Relaxed crystal structures

AgHSe (Ama2), relaxed in r2SCAN:
{"group": "Ama2", "cell": {"a": 6.032, "b": 6.673, "c": 6.004}, "sites": [["Ag", "4a", 0, 0, 0], ["H", "4b", 0.25, 0.0818, 0.4939], ["Se", "4b", 0.25, 0.2223, 0.3055]]}

RhPSe (Pca21), relaxed in r2SCAN:
{"group": "Pca2_1", "cell": {"a": 5.82, "b": 5.879, "c": 5.797}, "sites": [["Rh", "4a", 0.9844, 0.2693, 0], ["Se", "4a", 0.6136, 0.8586, 0.6061], ["P", "4a", 0.3857, 0.6263, 0.3794]]}

RhSeI (F-43m), relaxed in r2SCAN:
{"group": "F-43m", "cell": {"a": 10.928}, "sites": [["Rh", "16e", 0.3824, 0.3824, 0.3824], ["Se", "16e", 0.6046, 0.6046, 0.6046], ["I", "16e", 0.1284, 0.1284, 0.1284]]}

AuPSe (R-3), relaxed in r2SCAN:
{"group": "R-3", "cell": {"a": 10.265, "c": 14.96}, "sites": [["Au", "18f", 0.1654, 0.18, 0.1858], ["P", "18f", 0.1492, 0.2175, 0.0365], ["Se", "18f", 0.3044, 0.4576, 1.0134]]}

AsSeS (Fdd2), relaxed in r2SCAN:
{"group": "Fdd2", "cell": {"a": 26.822, "b": 10.272, "c": 4.806}, "sites": [["As", "16b", 0.0874, 0.0853, 0], ["S", "16b", 0.0936, 0.8669, 0.0263], ["Se", "16b", 0.0195, 0.1005, 0.3543]]}
